Relaxed structures from a DFT study of an adlayer of CH3 on Ir(111)

They can include metastable forms and reference structures, such as a clean host or a free molecule. Learned potentials proposed many of the starting structures, and made any amorphous part.

A slab (CH3Ir96), relaxed in rev-vdW-DF2 with the first 64 atoms held:
100
Lattice="10.9144 0 0 -5.4572 9.4522 0 0 0 27.5" pbc="T T F"
Ir 1.364 0.788 6
Ir 4.093 0.788 6
Ir 6.822 0.788 6
Ir 9.55 0.788 6
Ir 0 3.151 6
Ir 2.729 3.151 6
Ir 5.457 3.151 6
Ir 8.186 3.151 6
Ir -1.364 5.514 6
Ir 1.364 5.514 6
Ir 4.093 5.514 6
Ir 6.822 5.514 6
Ir -2.729 7.877 6
Ir 0 7.877 6
Ir 2.729 7.877 6
Ir 5.457 7.877 6
Ir 0 0 8.228
Ir 2.729 0 8.228
Ir 5.457 0 8.228
Ir 8.186 0 8.228
Ir -1.364 2.363 8.228
Ir 1.364 2.363 8.228
Ir 4.093 2.363 8.228
Ir 6.822 2.363 8.228
Ir -2.729 4.726 8.228
Ir 0 4.726 8.228
Ir 2.729 4.726 8.228
Ir 5.457 4.726 8.228
Ir -4.093 7.089 8.228
Ir -1.364 7.089 8.228
Ir 1.364 7.089 8.228
Ir 4.093 7.089 8.228
Ir 0 1.575 10.456
Ir 2.729 1.575 10.456
Ir 5.457 1.575 10.456
Ir 8.186 1.575 10.456
Ir -1.364 3.938 10.456
Ir 1.364 3.938 10.456
Ir 4.093 3.938 10.456
Ir 6.822 3.938 10.456
Ir -2.729 6.301 10.456
Ir 0 6.301 10.456
Ir 2.729 6.301 10.456
Ir 5.457 6.301 10.456
Ir -4.093 8.665 10.456
Ir -1.364 8.665 10.456
Ir 1.364 8.665 10.456
Ir 4.093 8.665 10.456
Ir 1.364 0.788 12.684
Ir 4.093 0.788 12.684
Ir 6.822 0.788 12.684
Ir 9.55 0.788 12.684
Ir 0 3.151 12.684
Ir 2.729 3.151 12.684
Ir 5.457 3.151 12.684
Ir 8.186 3.151 12.684
Ir -1.364 5.514 12.684
Ir 1.364 5.514 12.684
Ir 4.093 5.514 12.684
Ir 6.822 5.514 12.684
Ir -2.729 7.877 12.684
Ir 0 7.877 12.684
Ir 2.729 7.877 12.684
Ir 5.457 7.877 12.684
Ir -1.36 2.36 14.9
Ir 1.369 2.36 14.899
Ir 4.101 2.366 14.902
Ir 6.824 2.365 14.903
Ir -2.73 4.727 14.897
Ir 0.004 4.724 14.9
Ir 2.739 4.726 14.898
Ir 5.463 4.738 14.919
Ir -1.365 7.087 14.903
Ir 1.373 7.088 14.904
Ir 4.109 7.08 14.919
Ir 6.814 7.078 14.919
Ir -5.452 9.443 14.898
Ir -2.727 9.444 14.902
Ir 0.004 9.45 14.899
Ir 2.734 9.445 14.905
Ir 0.013 1.57 17.081
Ir 2.741 1.569 17.086
Ir 5.469 1.568 17.082
Ir 8.199 1.568 17.084
Ir -1.352 3.931 17.083
Ir 1.375 3.93 17.081
Ir 4.093 3.923 17.077
Ir 6.845 3.919 17.078
Ir -2.7 6.291 17.078
Ir 0.013 6.294 17.084
Ir 2.726 6.29 17.078
Ir -4.079 8.672 17.077
Ir -1.352 8.658 17.082
Ir 1.373 8.659 17.084
Ir 4.101 8.672 17.079
Ir 5.469 6.294 17.211
C 5.484 6.285 19.333
H 5.555 5.25 19.692
H 4.555 6.742 19.7
H 6.348 6.862 19.692

A slab (C4H12Ir96), relaxed in rev-vdW-DF2 with the first 64 atoms held:
112
Lattice="10.9144 0 0 -5.4572 9.4522 0 0 0 27.5" pbc="T T F"
Ir 1.364 0.788 6
Ir 4.093 0.788 6
Ir 6.822 0.788 6
Ir 9.55 0.788 6
Ir 0 3.151 6
Ir 2.729 3.151 6
Ir 5.457 3.151 6
Ir 8.186 3.151 6
Ir -1.364 5.514 6
Ir 1.364 5.514 6
Ir 4.093 5.514 6
Ir 6.822 5.514 6
Ir -2.729 7.877 6
Ir 0 7.877 6
Ir 2.729 7.877 6
Ir 5.457 7.877 6
Ir 0 0 8.228
Ir 2.729 0 8.228
Ir 5.457 0 8.228
Ir 8.186 0 8.228
Ir -1.364 2.363 8.228
Ir 1.364 2.363 8.228
Ir 4.093 2.363 8.228
Ir 6.822 2.363 8.228
Ir -2.729 4.726 8.228
Ir 0 4.726 8.228
Ir 2.729 4.726 8.228
Ir 5.457 4.726 8.228
Ir -4.093 7.089 8.228
Ir -1.364 7.089 8.228
Ir 1.364 7.089 8.228
Ir 4.093 7.089 8.228
Ir 0 1.575 10.456
Ir 2.729 1.575 10.456
Ir 5.457 1.575 10.456
Ir 8.186 1.575 10.456
Ir -1.364 3.938 10.456
Ir 1.364 3.938 10.456
Ir 4.093 3.938 10.456
Ir 6.822 3.938 10.456
Ir -2.729 6.301 10.456
Ir 0 6.301 10.456
Ir 2.729 6.301 10.456
Ir 5.457 6.301 10.456
Ir -4.093 8.665 10.456
Ir -1.364 8.665 10.456
Ir 1.364 8.665 10.456
Ir 4.093 8.665 10.456
Ir 1.364 0.788 12.684
Ir 4.093 0.788 12.684
Ir 6.822 0.788 12.684
Ir 9.55 0.788 12.684
Ir 0 3.151 12.684
Ir 2.729 3.151 12.684
Ir 5.457 3.151 12.684
Ir 8.186 3.151 12.684
Ir -1.364 5.514 12.684
Ir 1.364 5.514 12.684
Ir 4.093 5.514 12.684
Ir 6.822 5.514 12.684
Ir -2.729 7.877 12.684
Ir 0 7.877 12.684
Ir 2.729 7.877 12.684
Ir 5.457 7.877 12.684
Ir 0.01 0 14.893
Ir 8.19 0.008 14.915
Ir 1.368 2.371 14.916
Ir 4.103 2.363 14.893
Ir 6.835 2.352 14.914
Ir 9.549 2.355 14.907
Ir -2.719 4.726 14.893
Ir 0.013 4.715 14.914
Ir 2.727 4.718 14.907
Ir 5.461 4.734 14.916
Ir -1.36 7.097 14.916
Ir 1.374 7.09 14.893
Ir 4.106 7.078 14.914
Ir 6.82 7.081 14.907
Ir -2.715 9.441 14.914
Ir -0.002 9.444 14.907
Ir 0.013 1.561 17.066
Ir 2.747 1.57 17.07
Ir 5.455 1.578 17.066
Ir -1.366 3.941 17.066
Ir 4.106 3.924 17.065
Ir 6.841 3.933 17.07
Ir -2.716 6.287 17.065
Ir 0.018 6.296 17.07
Ir 2.727 6.304 17.066
Ir -4.095 8.667 17.066
Ir 1.377 8.65 17.065
Ir 4.111 8.659 17.07
Ir 8.201 1.569 17.214
Ir 1.38 3.932 17.214
Ir 5.473 6.295 17.214
Ir -1.349 8.658 17.214
C 8.212 1.56 19.336
C 1.395 3.926 19.336
C 5.484 6.287 19.337
C -1.335 8.652 19.336
H 8.269 0.524 19.698
H 7.288 2.029 19.702
H 9.081 2.124 19.703
H 1.422 2.889 19.698
H 0.486 4.423 19.703
H 2.28 4.465 19.7
H 5.53 5.25 19.697
H 4.565 6.764 19.703
H 6.358 6.843 19.703
H -1.279 7.616 19.698
H -2.257 9.123 19.703
H -0.465 9.215 19.701

A slab (C4H12Ir96), relaxed in rev-vdW-DF2 with the first 64 atoms held:
112
Lattice="10.9144 0 0 -5.4572 9.4522 0 0 0 27.5" pbc="T T F"
Ir 1.364 0.788 6
Ir 4.093 0.788 6
Ir 6.822 0.788 6
Ir 9.55 0.788 6
Ir 0 3.151 6
Ir 2.729 3.151 6
Ir 5.457 3.151 6
Ir 8.186 3.151 6
Ir -1.364 5.514 6
Ir 1.364 5.514 6
Ir 4.093 5.514 6
Ir 6.822 5.514 6
Ir -2.729 7.877 6
Ir 0 7.877 6
Ir 2.729 7.877 6
Ir 5.457 7.877 6
Ir 0 0 8.228
Ir 2.729 0 8.228
Ir 5.457 0 8.228
Ir 8.186 0 8.228
Ir -1.364 2.363 8.228
Ir 1.364 2.363 8.228
Ir 4.093 2.363 8.228
Ir 6.822 2.363 8.228
Ir -2.729 4.726 8.228
Ir 0 4.726 8.228
Ir 2.729 4.726 8.228
Ir 5.457 4.726 8.228
Ir -4.093 7.089 8.228
Ir -1.364 7.089 8.228
Ir 1.364 7.089 8.228
Ir 4.093 7.089 8.228
Ir 0 1.575 10.456
Ir 2.729 1.575 10.456
Ir 5.457 1.575 10.456
Ir 8.186 1.575 10.456
Ir -1.364 3.938 10.456
Ir 1.364 3.938 10.456
Ir 4.093 3.938 10.456
Ir 6.822 3.938 10.456
Ir -2.729 6.301 10.456
Ir 0 6.301 10.456
Ir 2.729 6.301 10.456
Ir 5.457 6.301 10.456
Ir -4.093 8.665 10.456
Ir -1.364 8.665 10.456
Ir 1.364 8.665 10.456
Ir 4.093 8.665 10.456
Ir 1.364 0.788 12.684
Ir 4.093 0.788 12.684
Ir 6.822 0.788 12.684
Ir 9.55 0.788 12.684
Ir 0 3.151 12.684
Ir 2.729 3.151 12.684
Ir 5.457 3.151 12.684
Ir 8.186 3.151 12.684
Ir -1.364 5.514 12.684
Ir 1.364 5.514 12.684
Ir 4.093 5.514 12.684
Ir 6.822 5.514 12.684
Ir -2.729 7.877 12.684
Ir 0 7.877 12.684
Ir 2.729 7.877 12.684
Ir 5.457 7.877 12.684
Ir 0.011 0.007 14.907
Ir -1.348 2.353 14.908
Ir 1.363 2.35 14.907
Ir 4.099 2.373 14.913
Ir 6.822 2.362 14.897
Ir -2.728 4.726 14.896
Ir 0.007 4.723 14.894
Ir 2.749 4.714 14.911
Ir 5.452 4.729 14.935
Ir -1.363 7.101 14.91
Ir 1.374 7.084 14.897
Ir 4.114 7.078 14.911
Ir 6.816 7.079 14.913
Ir -2.715 9.444 14.907
Ir -0.01 9.445 14.91
Ir 2.735 9.447 14.894
Ir 2.739 1.565 17.055
Ir 5.485 1.566 17.065
Ir 8.188 1.567 17.071
Ir -1.357 3.941 17.071
Ir 1.359 3.943 17.061
Ir 6.853 3.92 17.073
Ir -2.706 6.281 17.064
Ir 0.019 6.289 17.071
Ir 2.723 6.305 17.075
Ir -4.078 8.661 17.055
Ir 1.385 8.654 17.07
Ir 4.087 8.666 17.061
Ir 0.013 1.568 17.217
Ir 4.091 3.917 17.199
Ir 5.475 6.314 17.198
Ir -1.355 8.659 17.217
C 0.057 1.542 19.338
C 3.977 3.704 19.309
C 5.606 6.519 19.308
C -1.354 8.655 19.338
H 3.412 2.802 19.586
H 6.125 7.449 19.585
H 4.004 0.234 19.707
H 0.94 0.989 19.69
H 10.061 1.053 19.71
H 0.099 2.575 19.709
H 4.995 3.63 19.716
H 3.467 4.584 19.722
H 6.16 5.663 19.716
H 4.589 6.544 19.721
H -2.196 8.051 19.704
H -0.412 8.226 19.703

A slab (C4H12Ir96), relaxed in rev-vdW-DF2 with the first 64 atoms held:
112
Lattice="10.9144 0 0 -5.4572 9.4522 0 0 0 27.5" pbc="T T F"
Ir 1.364 0.788 6
Ir 4.093 0.788 6
Ir 6.822 0.788 6
Ir 9.55 0.788 6
Ir 0 3.151 6
Ir 2.729 3.151 6
Ir 5.457 3.151 6
Ir 8.186 3.151 6
Ir -1.364 5.514 6
Ir 1.364 5.514 6
Ir 4.093 5.514 6
Ir 6.822 5.514 6
Ir -2.729 7.877 6
Ir 0 7.877 6
Ir 2.729 7.877 6
Ir 5.457 7.877 6
Ir 0 0 8.228
Ir 2.729 0 8.228
Ir 5.457 0 8.228
Ir 8.186 0 8.228
Ir -1.364 2.363 8.228
Ir 1.364 2.363 8.228
Ir 4.093 2.363 8.228
Ir 6.822 2.363 8.228
Ir -2.729 4.726 8.228
Ir 0 4.726 8.228
Ir 2.729 4.726 8.228
Ir 5.457 4.726 8.228
Ir -4.093 7.089 8.228
Ir -1.364 7.089 8.228
Ir 1.364 7.089 8.228
Ir 4.093 7.089 8.228
Ir 0 1.575 10.456
Ir 2.729 1.575 10.456
Ir 5.457 1.575 10.456
Ir 8.186 1.575 10.456
Ir -1.364 3.938 10.456
Ir 1.364 3.938 10.456
Ir 4.093 3.938 10.456
Ir 6.822 3.938 10.456
Ir -2.729 6.301 10.456
Ir 0 6.301 10.456
Ir 2.729 6.301 10.456
Ir 5.457 6.301 10.456
Ir -4.093 8.665 10.456
Ir -1.364 8.665 10.456
Ir 1.364 8.665 10.456
Ir 4.093 8.665 10.456
Ir 1.364 0.788 12.684
Ir 4.093 0.788 12.684
Ir 6.822 0.788 12.684
Ir 9.55 0.788 12.684
Ir 0 3.151 12.684
Ir 2.729 3.151 12.684
Ir 5.457 3.151 12.684
Ir 8.186 3.151 12.684
Ir -1.364 5.514 12.684
Ir 1.364 5.514 12.684
Ir 4.093 5.514 12.684
Ir 6.822 5.514 12.684
Ir -2.729 7.877 12.684
Ir 0 7.877 12.684
Ir 2.729 7.877 12.684
Ir 5.457 7.877 12.684
Ir 0.008 0.008 14.913
Ir -1.352 2.356 14.905
Ir 1.362 2.352 14.913
Ir 4.098 2.36 14.892
Ir 6.83 2.371 14.913
Ir 0.005 4.723 14.892
Ir 2.737 4.734 14.913
Ir 5.47 4.719 14.905
Ir 8.183 4.715 14.913
Ir -4.088 7.086 14.892
Ir -1.356 7.097 14.913
Ir 1.377 7.082 14.905
Ir 4.09 7.078 14.913
Ir -2.716 9.445 14.905
Ir -0.003 9.441 14.913
Ir 2.733 9.449 14.892
Ir 2.748 1.577 17.065
Ir 5.463 1.572 17.067
Ir 8.194 1.558 17.065
Ir -1.345 3.94 17.065
Ir 1.37 3.935 17.067
Ir 4.101 3.921 17.065
Ir -2.723 6.298 17.067
Ir 0.008 6.284 17.065
Ir 5.476 6.303 17.065
Ir -4.085 8.647 17.065
Ir 1.383 8.666 17.065
Ir 4.099 8.661 17.067
Ir 0.006 1.572 17.227
Ir 6.828 3.935 17.227
Ir 2.735 6.298 17.227
Ir -1.358 8.661 17.227
C 0.03 1.558 19.346
C 6.852 3.921 19.346
C 2.759 6.284 19.346
C -1.334 8.646 19.346
H 4.131 0.229 19.716
H 0.927 1.031 19.701
H 10.046 1.044 19.716
H 0.042 2.593 19.715
H 5.961 3.394 19.716
H 7.756 3.407 19.701
H 6.849 4.956 19.716
H 1.869 5.755 19.715
H 3.664 5.772 19.701
H 2.753 7.319 19.716
H -2.231 8.129 19.715
H -0.436 8.122 19.701

A slab (C4H12Ir96), relaxed in rev-vdW-DF2 with the first 64 atoms held:
112
Lattice="10.9144 0 0 -5.4572 9.4522 0 0 0 27.5" pbc="T T F"
Ir 1.364 0.788 6
Ir 4.093 0.788 6
Ir 6.822 0.788 6
Ir 9.55 0.788 6
Ir 0 3.151 6
Ir 2.729 3.151 6
Ir 5.457 3.151 6
Ir 8.186 3.151 6
Ir -1.364 5.514 6
Ir 1.364 5.514 6
Ir 4.093 5.514 6
Ir 6.822 5.514 6
Ir -2.729 7.877 6
Ir 0 7.877 6
Ir 2.729 7.877 6
Ir 5.457 7.877 6
Ir 0 0 8.228
Ir 2.729 0 8.228
Ir 5.457 0 8.228
Ir 8.186 0 8.228
Ir -1.364 2.363 8.228
Ir 1.364 2.363 8.228
Ir 4.093 2.363 8.228
Ir 6.822 2.363 8.228
Ir -2.729 4.726 8.228
Ir 0 4.726 8.228
Ir 2.729 4.726 8.228
Ir 5.457 4.726 8.228
Ir -4.093 7.089 8.228
Ir -1.364 7.089 8.228
Ir 1.364 7.089 8.228
Ir 4.093 7.089 8.228
Ir 0 1.575 10.456
Ir 2.729 1.575 10.456
Ir 5.457 1.575 10.456
Ir 8.186 1.575 10.456
Ir -1.364 3.938 10.456
Ir 1.364 3.938 10.456
Ir 4.093 3.938 10.456
Ir 6.822 3.938 10.456
Ir -2.729 6.301 10.456
Ir 0 6.301 10.456
Ir 2.729 6.301 10.456
Ir 5.457 6.301 10.456
Ir -4.093 8.665 10.456
Ir -1.364 8.665 10.456
Ir 1.364 8.665 10.456
Ir 4.093 8.665 10.456
Ir 1.364 0.788 12.684
Ir 4.093 0.788 12.684
Ir 6.822 0.788 12.684
Ir 9.55 0.788 12.684
Ir 0 3.151 12.684
Ir 2.729 3.151 12.684
Ir 5.457 3.151 12.684
Ir 8.186 3.151 12.684
Ir -1.364 5.514 12.684
Ir 1.364 5.514 12.684
Ir 4.093 5.514 12.684
Ir 6.822 5.514 12.684
Ir -2.729 7.877 12.684
Ir 0 7.877 12.684
Ir 2.729 7.877 12.684
Ir 5.457 7.877 12.684
Ir 5.477 0.006 14.933
Ir -1.366 2.369 14.913
Ir 1.369 2.361 14.891
Ir 4.116 2.352 14.917
Ir 6.819 2.352 14.91
Ir -2.718 4.713 14.905
Ir -0.007 4.72 14.908
Ir 2.732 4.724 14.897
Ir 5.468 4.733 14.908
Ir -1.354 7.088 14.89
Ir 1.369 7.101 14.917
Ir 4.103 7.084 14.905
Ir 6.814 7.073 14.911
Ir -2.716 9.446 14.894
Ir 2.721 9.444 14.915
Ir 5.456 9.448 14.893
Ir 0.019 1.562 17.07
Ir 2.717 1.565 17.076
Ir 8.203 1.57 17.066
Ir 1.381 3.928 17.069
Ir 4.085 3.941 17.059
Ir 6.836 3.935 17.055
Ir -2.71 6.306 17.067
Ir -0.003 6.296 17.065
Ir 2.737 6.276 17.06
Ir -4.079 8.667 17.068
Ir -1.375 8.651 17.067
Ir 4.118 8.671 17.064
Ir 5.459 1.589 17.202
Ir -1.356 3.934 17.227
Ir 5.464 6.297 17.219
Ir 1.385 8.639 17.21
C 5.368 1.791 19.313
C -1.368 3.929 19.346
C 5.485 6.266 19.34
C 1.521 8.424 19.315
H 4.913 2.751 19.595
H 1.996 7.47 19.588
H 4.757 0.973 19.717
H 6.385 1.739 19.723
H -0.496 3.371 19.714
H 8.625 3.45 19.706
H -1.325 4.964 19.713
H 6.363 5.708 19.693
H 4.569 5.782 19.708
H 5.532 7.298 19.713
H 0.506 8.454 19.734
H 2.121 9.25 19.72

A slab (C6H18Ir96), relaxed in rev-vdW-DF2 with the first 64 atoms held:
120
Lattice="10.9144 0 0 -5.4572 9.4522 0 0 0 27.5" pbc="T T F"
Ir 1.364 0.788 6
Ir 4.093 0.788 6
Ir 6.822 0.788 6
Ir 9.55 0.788 6
Ir 0 3.151 6
Ir 2.729 3.151 6
Ir 5.457 3.151 6
Ir 8.186 3.151 6
Ir -1.364 5.514 6
Ir 1.364 5.514 6
Ir 4.093 5.514 6
Ir 6.822 5.514 6
Ir -2.729 7.877 6
Ir 0 7.877 6
Ir 2.729 7.877 6
Ir 5.457 7.877 6
Ir 0 0 8.228
Ir 2.729 0 8.228
Ir 5.457 0 8.228
Ir 8.186 0 8.228
Ir -1.364 2.363 8.228
Ir 1.364 2.363 8.228
Ir 4.093 2.363 8.228
Ir 6.822 2.363 8.228
Ir -2.729 4.726 8.228
Ir 0 4.726 8.228
Ir 2.729 4.726 8.228
Ir 5.457 4.726 8.228
Ir -4.093 7.089 8.228
Ir -1.364 7.089 8.228
Ir 1.364 7.089 8.228
Ir 4.093 7.089 8.228
Ir 0 1.575 10.456
Ir 2.729 1.575 10.456
Ir 5.457 1.575 10.456
Ir 8.186 1.575 10.456
Ir -1.364 3.938 10.456
Ir 1.364 3.938 10.456
Ir 4.093 3.938 10.456
Ir 6.822 3.938 10.456
Ir -2.729 6.301 10.456
Ir 0 6.301 10.456
Ir 2.729 6.301 10.456
Ir 5.457 6.301 10.456
Ir -4.093 8.665 10.456
Ir -1.364 8.665 10.456
Ir 1.364 8.665 10.456
Ir 4.093 8.665 10.456
Ir 1.364 0.788 12.684
Ir 4.093 0.788 12.684
Ir 6.822 0.788 12.684
Ir 9.55 0.788 12.684
Ir 0 3.151 12.684
Ir 2.729 3.151 12.684
Ir 5.457 3.151 12.684
Ir 8.186 3.151 12.684
Ir -1.364 5.514 12.684
Ir 1.364 5.514 12.684
Ir 4.093 5.514 12.684
Ir 6.822 5.514 12.684
Ir -2.729 7.877 12.684
Ir 0 7.877 12.684
Ir 2.729 7.877 12.684
Ir 5.457 7.877 12.684
Ir 0.003 0.012 14.906
Ir -1.347 2.365 14.928
Ir 1.359 2.355 14.901
Ir 4.1 2.369 14.908
Ir 6.828 2.359 14.885
Ir -2.716 4.717 14.907
Ir -0.002 4.72 14.91
Ir 2.741 4.716 14.908
Ir 5.454 4.73 14.93
Ir -1.354 7.097 14.901
Ir 1.374 7.094 14.911
Ir 4.106 7.08 14.9
Ir 6.816 7.073 14.906
Ir -2.708 9.446 14.905
Ir 0.003 9.436 14.927
Ir 2.725 9.445 14.907
Ir 2.736 1.573 17.05
Ir -2.719 6.298 17.045
Ir -4.084 8.656 17.038
Ir 4.105 8.662 17.045
Ir 5.481 1.575 17.057
Ir 8.177 1.579 17.059
Ir 1.37 3.938 17.057
Ir 6.833 3.917 17.062
Ir 0.016 6.297 17.057
Ir 2.733 6.287 17.06
Ir 0.023 1.554 17.202
Ir 4.093 3.913 17.203
Ir -1.365 3.955 17.215
Ir 5.468 6.314 17.201
Ir -1.374 8.656 17.203
Ir 1.398 8.658 17.213
C 0.135 1.367 19.313
C 3.975 3.682 19.311
C -1.486 4.166 19.322
C 5.592 6.485 19.313
C 1.669 8.649 19.317
C -1.57 8.655 19.316
H 0.693 0.466 19.607
H 3.464 2.746 19.581
H -2.029 5.083 19.596
H 6.083 7.424 19.607
H -2.627 8.621 19.614
H 2.735 8.663 19.586
H 4.341 0.12 19.717
H 6.64 0.087 19.738
H 10.03 1.302 19.717
H 0.643 2.249 19.726
H 8.897 3.298 19.736
H 4.992 3.667 19.727
H -0.469 4.216 19.734
H 3.412 4.529 19.727
H 6.171 5.64 19.711
H 4.577 6.47 19.733
H 1.21 7.739 19.73
H -1.056 7.776 19.727

A slab (C6H18Ir96), relaxed in rev-vdW-DF2 with the first 64 atoms held:
120
Lattice="10.9144 0 0 -5.4572 9.4522 0 0 0 27.5" pbc="T T F"
Ir 1.364 0.788 6
Ir 4.093 0.788 6
Ir 6.822 0.788 6
Ir 9.55 0.788 6
Ir 0 3.151 6
Ir 2.729 3.151 6
Ir 5.457 3.151 6
Ir 8.186 3.151 6
Ir -1.364 5.514 6
Ir 1.364 5.514 6
Ir 4.093 5.514 6
Ir 6.822 5.514 6
Ir -2.729 7.877 6
Ir 0 7.877 6
Ir 2.729 7.877 6
Ir 5.457 7.877 6
Ir 0 0 8.228
Ir 2.729 0 8.228
Ir 5.457 0 8.228
Ir 8.186 0 8.228
Ir -1.364 2.363 8.228
Ir 1.364 2.363 8.228
Ir 4.093 2.363 8.228
Ir 6.822 2.363 8.228
Ir -2.729 4.726 8.228
Ir 0 4.726 8.228
Ir 2.729 4.726 8.228
Ir 5.457 4.726 8.228
Ir -4.093 7.089 8.228
Ir -1.364 7.089 8.228
Ir 1.364 7.089 8.228
Ir 4.093 7.089 8.228
Ir 0 1.575 10.456
Ir 2.729 1.575 10.456
Ir 5.457 1.575 10.456
Ir 8.186 1.575 10.456
Ir -1.364 3.938 10.456
Ir 1.364 3.938 10.456
Ir 4.093 3.938 10.456
Ir 6.822 3.938 10.456
Ir -2.729 6.301 10.456
Ir 0 6.301 10.456
Ir 2.729 6.301 10.456
Ir 5.457 6.301 10.456
Ir -4.093 8.665 10.456
Ir -1.364 8.665 10.456
Ir 1.364 8.665 10.456
Ir 4.093 8.665 10.456
Ir 1.364 0.788 12.684
Ir 4.093 0.788 12.684
Ir 6.822 0.788 12.684
Ir 9.55 0.788 12.684
Ir 0 3.151 12.684
Ir 2.729 3.151 12.684
Ir 5.457 3.151 12.684
Ir 8.186 3.151 12.684
Ir -1.364 5.514 12.684
Ir 1.364 5.514 12.684
Ir 4.093 5.514 12.684
Ir 6.822 5.514 12.684
Ir -2.729 7.877 12.684
Ir 0 7.877 12.684
Ir 2.729 7.877 12.684
Ir 5.457 7.877 12.684
Ir 0.003 0.016 14.909
Ir 2.735 0.003 14.886
Ir 5.476 0.006 14.925
Ir -1.347 2.365 14.935
Ir 1.356 2.369 14.934
Ir 4.104 2.354 14.907
Ir 6.823 2.352 14.903
Ir -2.708 4.707 14.911
Ir 0.006 4.704 14.932
Ir 2.715 4.71 14.911
Ir 5.463 4.732 14.9
Ir -1.352 7.083 14.886
Ir 1.369 7.095 14.906
Ir 4.104 7.083 14.898
Ir 6.813 7.078 14.903
Ir 2.725 9.448 14.901
Ir 4.106 3.938 17.041
Ir 6.818 3.938 17.044
Ir 2.746 6.295 17.043
Ir 4.098 8.659 17.045
Ir 2.741 1.548 17.061
Ir 8.184 1.564 17.055
Ir -2.714 6.314 17.055
Ir -0.006 6.31 17.055
Ir -4.068 8.647 17.051
Ir -1.37 8.651 17.061
Ir 0.014 1.535 17.204
Ir 5.457 1.586 17.206
Ir -1.39 3.947 17.213
Ir 1.394 3.949 17.199
Ir 5.464 6.299 17.214
Ir 1.384 8.641 17.212
C 0.022 1.144 19.294
C 5.357 1.79 19.316
C -1.743 4.102 19.3
C 1.72 4.138 19.291
C 5.464 6.291 19.335
C 1.516 8.436 19.32
H 0.6 0.242 19.543
H 8.096 4.076 19.54
H 2.306 5.036 19.54
H 9.903 1.004 19.646
H 4.827 2.711 19.598
H 2.082 7.537 19.601
H 4.819 0.926 19.729
H 6.376 1.828 19.725
H 2.264 3.257 19.662
H -1.33 5.052 19.671
H 4.971 5.382 19.706
H 6.499 6.319 19.705
H 4.924 7.174 19.707
H 0.499 8.361 19.729
H 2.021 9.319 19.735
H 0.478 2.005 19.797
H -1.252 3.256 19.794
H 0.742 4.212 19.782

A slab (C6H18Ir96), relaxed in rev-vdW-DF2 with the first 64 atoms held:
120
Lattice="10.9144 0 0 -5.4572 9.4522 0 0 0 27.5" pbc="T T F"
Ir 1.364 0.788 6
Ir 4.093 0.788 6
Ir 6.822 0.788 6
Ir 9.55 0.788 6
Ir 0 3.151 6
Ir 2.729 3.151 6
Ir 5.457 3.151 6
Ir 8.186 3.151 6
Ir -1.364 5.514 6
Ir 1.364 5.514 6
Ir 4.093 5.514 6
Ir 6.822 5.514 6
Ir -2.729 7.877 6
Ir 0 7.877 6
Ir 2.729 7.877 6
Ir 5.457 7.877 6
Ir 0 0 8.228
Ir 2.729 0 8.228
Ir 5.457 0 8.228
Ir 8.186 0 8.228
Ir -1.364 2.363 8.228
Ir 1.364 2.363 8.228
Ir 4.093 2.363 8.228
Ir 6.822 2.363 8.228
Ir -2.729 4.726 8.228
Ir 0 4.726 8.228
Ir 2.729 4.726 8.228
Ir 5.457 4.726 8.228
Ir -4.093 7.089 8.228
Ir -1.364 7.089 8.228
Ir 1.364 7.089 8.228
Ir 4.093 7.089 8.228
Ir 0 1.575 10.456
Ir 2.729 1.575 10.456
Ir 5.457 1.575 10.456
Ir 8.186 1.575 10.456
Ir -1.364 3.938 10.456
Ir 1.364 3.938 10.456
Ir 4.093 3.938 10.456
Ir 6.822 3.938 10.456
Ir -2.729 6.301 10.456
Ir 0 6.301 10.456
Ir 2.729 6.301 10.456
Ir 5.457 6.301 10.456
Ir -4.093 8.665 10.456
Ir -1.364 8.665 10.456
Ir 1.364 8.665 10.456
Ir 4.093 8.665 10.456
Ir 1.364 0.788 12.684
Ir 4.093 0.788 12.684
Ir 6.822 0.788 12.684
Ir 9.55 0.788 12.684
Ir 0 3.151 12.684
Ir 2.729 3.151 12.684
Ir 5.457 3.151 12.684
Ir 8.186 3.151 12.684
Ir -1.364 5.514 12.684
Ir 1.364 5.514 12.684
Ir 4.093 5.514 12.684
Ir 6.822 5.514 12.684
Ir -2.729 7.877 12.684
Ir 0 7.877 12.684
Ir 2.729 7.877 12.684
Ir 5.457 7.877 12.684
Ir 0.002 0.016 14.908
Ir 2.735 0.003 14.886
Ir 5.476 0.006 14.925
Ir -1.347 2.365 14.935
Ir 1.356 2.369 14.933
Ir 4.105 2.354 14.907
Ir 6.824 2.352 14.903
Ir -2.707 4.708 14.911
Ir 0.006 4.703 14.933
Ir 2.716 4.709 14.911
Ir 5.462 4.732 14.9
Ir -1.352 7.084 14.886
Ir 1.369 7.094 14.906
Ir 4.104 7.083 14.898
Ir 6.813 7.077 14.903
Ir 2.725 9.447 14.902
Ir 4.109 3.941 17.042
Ir 6.823 3.932 17.044
Ir 2.74 6.294 17.041
Ir 4.102 8.651 17.047
Ir 2.742 1.55 17.061
Ir 8.185 1.564 17.055
Ir -2.72 6.315 17.056
Ir -0.008 6.312 17.054
Ir -4.066 8.652 17.05
Ir -1.371 8.652 17.061
Ir 0.006 1.536 17.202
Ir 5.459 1.585 17.207
Ir 1.398 3.942 17.199
Ir -1.387 3.954 17.214
Ir 5.464 6.298 17.214
Ir 1.384 8.639 17.212
C -0.042 1.132 19.289
C 5.355 1.778 19.317
C -1.707 4.146 19.303
C 1.735 4.107 19.291
C 5.473 6.277 19.335
C 1.529 8.434 19.318
H 10.307 0.216 19.522
H 2.807 4.15 19.539
H 4.863 2.718 19.604
H -2.193 5.1 19.555
H 2.066 7.515 19.595
H 4.78 0.934 19.723
H 0.985 1.007 19.663
H 6.373 1.77 19.732
H 8.567 3.324 19.657
H 1.257 5.024 19.664
H 6.029 5.402 19.699
H 4.44 6.231 19.71
H 5.954 7.192 19.708
H 0.514 8.396 19.736
H 2.071 9.297 19.728
H -0.527 1.98 19.786
H 1.298 3.227 19.78
H -0.732 4.105 19.802
